Relaxed structures: P63/mmc Zr2InN(0001) on R-3c Ga2O3(0001)

7 cells of Zr2InN(0001) on 3 of Ga2O3(0001), with [1-540] along [10-10]; the film is strained by −0.7% and −0.7% in the plane and +0.5% along its normal. The learned potential PET-MAD placed the film on the substrate, for up to three pairs of terminations. DFT then relaxed up to 6 Å on each side of the interface, with the rest of the substrate held and the rest of the film rigid, and the same atoms of each slab alone.

The strained slab of P63/mmc Zr2InN(0001) alone (14 In, 14 N and 28 Zr atoms), relaxed in r2SCAN+rVV10:
56
Lattice="0 8.6351 0 -7.4782 -4.3175 0 0 0 25.6" pbc="T T F"
Zr -6.756 -1.864 6.583
Zr -1.414 -0.014 6.583
Zr -4.619 0.603 6.583
Zr -2.482 3.07 6.583
Zr -5.687 3.687 6.583
Zr -0.346 5.537 6.583
Zr -3.551 6.154 6.583
N -3.185 -0.62 7.837
N -6.389 -0.004 7.837
N -1.048 1.847 7.837
N -4.253 2.464 7.837
N -7.458 3.08 7.837
N -2.116 4.931 7.837
N -5.321 5.547 7.837
Zr -7.099 -3.7 9.058
Zr -4.962 -1.233 9.058
Zr -2.825 1.234 9.058
Zr -6.03 1.851 9.058
Zr -0.689 3.702 9.058
Zr -3.894 4.318 9.058
Zr -1.757 6.786 9.058
In -6.74 -1.858 11.542
In -1.399 -0.007 11.542
In -4.604 0.61 11.542
In -2.467 3.077 11.542
In -5.672 3.693 11.542
In -0.33 5.544 11.542
In -3.535 6.161 11.542
Zr -7.097 -3.708 14.019
Zr -4.96 -1.24 14.019
Zr -2.824 1.227 14.019
Zr -6.029 1.843 14.019
Zr -0.687 3.694 14.019
Zr -3.892 4.311 14.019
Zr -1.756 6.778 14.019
N -3.18 -0.624 15.297
N -6.385 -0.007 15.297
N -1.043 1.843 15.297
N -4.248 2.46 15.297
N -7.453 3.077 15.297
N -2.111 4.927 15.297
N -5.316 5.544 15.297
Zr -6.742 -1.856 16.53
Zr -1.4 -0.006 16.53
Zr -4.605 0.611 16.53
Zr -2.469 3.078 16.53
Zr -5.674 3.695 16.53
Zr -0.332 5.545 16.53
Zr -3.537 6.162 16.53
In -7.099 -3.712 19.034
In -4.962 -1.245 19.034
In -2.825 1.222 19.034
In -6.03 1.839 19.034
In -0.689 3.69 19.034
In -3.894 4.306 19.034
In -1.757 6.774 19.034

The interface (48 Ga, 14 In, 14 N, 72 O and 28 Zr atoms), relaxed in r2SCAN+rVV10:
176
Lattice="0 8.6351 0 -7.4782 -4.3175 0 0 0 44.8" pbc="T T F"
Ga -2.493 -1.439 6.927
Ga -4.986 2.878 6.927
Ga 0 2.878 6.927
O -5.712 -1.377 7.061
O -3.431 0.06 7.062
O -5.817 1.317 7.063
O -0.831 1.317 7.063
O -3.219 2.94 7.061
O -5.924 4.377 7.062
O -0.939 4.377 7.062
O -3.324 5.635 7.063
O -0.726 7.258 7.061
Ga -4.987 -2.879 7.951
Ga -2.494 1.438 7.951
Ga -0.001 5.756 7.951
Ga -4.986 0 8.304
Ga -0.001 0 8.304
Ga -2.493 4.318 8.304
O -6.526 -2.884 9.302
O -4.22 -1.541 9.301
O -6.703 0.106 9.301
O -1.718 0.107 9.301
O -4.033 1.434 9.302
O -6.713 2.776 9.301
O -1.727 2.776 9.301
O -4.21 4.424 9.301
O -1.54 5.751 9.302
Ga -2.494 -1.439 10.158
Ga -4.986 2.879 10.158
Ga -0.001 2.879 10.158
Ga -4.986 -2.878 10.72
Ga -2.493 1.44 10.72
Ga 0 5.757 10.72
O -5.966 -1.439 11.551
O -3.249 -0.129 11.551
O -5.742 1.568 11.551
O -0.756 1.568 11.551
O -3.473 2.878 11.551
O -5.742 4.188 11.551
O -0.756 4.188 11.551
O -3.249 5.886 11.551
O -0.98 7.196 11.551
Ga -4.986 0 12.376
Ga 0 0 12.376
Ga -2.493 4.318 12.376
Ga -2.493 -1.439 12.964
Ga -4.986 2.878 12.964
Ga 0 2.878 12.964
O -6.722 -3.008 13.788
O -4.229 -1.31 13.788
O -6.498 0 13.788
O -1.513 0 13.788
O -4.229 1.31 13.788
O -6.722 3.008 13.788
O -1.736 3.008 13.788
O -4.005 4.318 13.788
O -1.736 5.628 13.788
Ga -4.986 -2.878 14.613
Ga -2.493 1.439 14.613
Ga 0 5.757 14.613
Ga -4.986 0 15.201
Ga 0 0 15.201
Ga -2.493 4.318 15.201
O -5.742 -1.568 16.025
O -3.249 0.129 16.025
O -5.966 1.439 16.025
O -0.98 1.439 16.025
O -3.249 2.749 16.025
O -5.742 4.447 16.025
O -0.756 4.447 16.025
O -3.473 5.757 16.025
O -0.756 7.067 16.025
Ga -2.493 -1.439 16.849
Ga -4.986 2.878 16.849
Ga 0 2.878 16.849
Ga -4.986 -2.878 17.438
Ga -2.493 1.439 17.438
Ga 0 5.757 17.438
O -4.003 -1.428 18.234
O -6.715 -0.136 18.236
O -4.239 1.566 18.235
O -1.505 2.867 18.248
O -4.242 4.188 18.249
O -1.73 5.897 18.247
O -6.728 -2.769 18.283
O -1.717 -0.124 18.284
O -6.508 2.893 18.282
Ga -4.985 0 19.03
Ga -2.491 4.318 19.032
Ga -7.477 4.316 19.149
Ga -5.001 2.893 19.669
Ga -0.002 2.857 19.669
Ga -2.473 7.206 19.669
O -3.254 2.985 20.424
O -0.953 4.325 20.42
O -3.266 5.648 20.42
O -5.749 -1.355 20.475
O -3.424 0.022 20.475
O -5.779 1.342 20.472
O -0.753 1.3 20.603
O -5.972 4.323 20.603
O -0.752 7.338 20.603
Ga -2.517 1.47 21.431
Ga -0.009 5.724 21.424
Ga -4.946 5.771 21.427
Ga -4.982 0.005 21.778
Ga -2.49 4.32 21.756
Ga -7.476 -4.314 22.005
O -6.637 0.144 22.641
O -4.039 1.371 22.648
O -1.783 2.804 22.616
O -4.157 4.471 22.611
O -1.53 5.694 22.605
O -4.28 -1.497 22.651
O -6.588 -2.916 23.042
O -1.656 0.07 23.038
O -6.713 2.85 23.038
Ga -4.842 2.9 23.226
Ga -0.079 3.005 23.231
Ga -2.555 7.062 23.231
In -6.027 -3.139 25.272
In -1.778 0.661 25.267
In -7.157 2.44 25.278
In -4.983 -0.028 25.546
In -3.909 3.048 25.633
In -0.709 3.707 25.634
In -2.835 6.146 25.631
Zr -0.01 8.615 27.822
Zr -6.391 -1.283 27.984
Zr -3.188 -0.606 27.98
Zr -5.384 1.824 27.981
Zr -2.141 2.425 27.957
Zr -4.29 4.924 27.969
Zr -1.049 5.54 27.972
N -4.61 -1.867 29.216
N -6.771 0.562 29.224
N -3.588 1.219 29.218
N -0.353 1.798 29.226
N -5.729 3.677 29.219
N -2.498 4.284 29.199
N -1.418 7.392 29.227
Zr -6.057 -3.121 30.465
Zr -4.989 -0.037 30.465
Zr -1.784 0.58 30.465
Zr -7.125 2.43 30.465
Zr -3.921 3.047 30.465
Zr -0.716 3.664 30.465
Zr -2.852 6.131 30.465
In -6.414 -1.272 32.942
In -3.209 -0.655 32.942
In -5.346 1.812 32.942
In -2.141 2.429 32.942
In -4.277 4.896 32.942
In -1.072 5.513 32.942
In -0.004 8.597 32.942
Zr -6.059 -3.128 35.415
Zr -4.99 -0.044 35.415
Zr -1.786 0.573 35.415
Zr -7.127 2.423 35.415
Zr -3.922 3.04 35.415
Zr -0.717 3.657 35.415
Zr -2.854 6.124 35.415
N -4.635 -1.895 36.616
N -6.771 0.572 36.616
N -3.566 1.189 36.616
N -0.361 1.805 36.616
N -5.703 3.656 36.616
N -2.498 4.272 36.616
N -1.43 7.357 36.616
Zr -6.415 -1.282 37.919
Zr -3.21 -0.665 37.919
Zr -5.346 1.802 37.919
Zr -2.141 2.419 37.919
Zr -4.278 4.886 37.919
Zr -1.073 5.503 37.919
Zr -0.005 8.587 37.919

The strained slab of P63/mmc Zr2InN(0001) alone (14 In, 14 N and 28 Zr atoms), relaxed in r2SCAN+rVV10:
56
Lattice="0 8.6351 0 -7.4782 -4.3175 0 0 0 25.6" pbc="T T F"
In -6.035 -3.068 6.565
In -4.967 0.016 6.565
In -1.762 0.633 6.565
In -7.103 2.483 6.565
In -3.898 3.1 6.565
In -0.693 3.717 6.565
In -2.83 6.184 6.565
Zr -7.468 -4.302 9.061
Zr -6.4 -1.218 9.061
Zr -3.195 -0.601 9.061
Zr -5.332 1.866 9.061
Zr -2.127 2.483 9.061
Zr -4.263 4.95 9.06
Zr -1.058 5.567 9.061
N -4.619 -1.839 10.339
N -6.755 0.628 10.339
N -3.55 1.245 10.339
N -0.346 1.862 10.339
N -5.687 3.712 10.339
N -2.482 4.329 10.339
N -1.414 7.413 10.339
Zr -6.036 -3.077 11.581
Zr -4.968 0.007 11.581
Zr -1.763 0.623 11.581
Zr -7.105 2.474 11.581
Zr -3.9 3.091 11.581
Zr -0.695 3.707 11.581
Zr -2.832 6.175 11.581
In -6.393 -1.228 14.058
In -3.188 -0.612 14.058
In -5.325 1.856 14.058
In -2.12 2.473 14.058
In -7.461 4.323 14.058
In -4.256 4.94 14.058
In -1.052 5.556 14.058
Zr -6.038 -3.084 16.531
Zr -4.97 0 16.531
Zr -1.765 0.616 16.531
Zr -7.107 2.467 16.531
Zr -3.902 3.084 16.531
Zr -0.697 3.7 16.531
Zr -2.833 6.168 16.531
N -4.614 -1.852 17.732
N -6.75 0.615 17.732
N -3.546 1.232 17.732
N -0.341 1.849 17.732
N -5.682 3.699 17.732
N -2.477 4.316 17.732
N -1.409 7.4 17.732
Zr -6.394 -1.238 19.035
Zr -3.189 -0.621 19.035
Zr -5.325 1.846 19.035
Zr -2.121 2.463 19.035
Zr -7.462 4.313 19.035
Zr -4.257 4.93 19.035
Zr -1.052 5.547 19.035
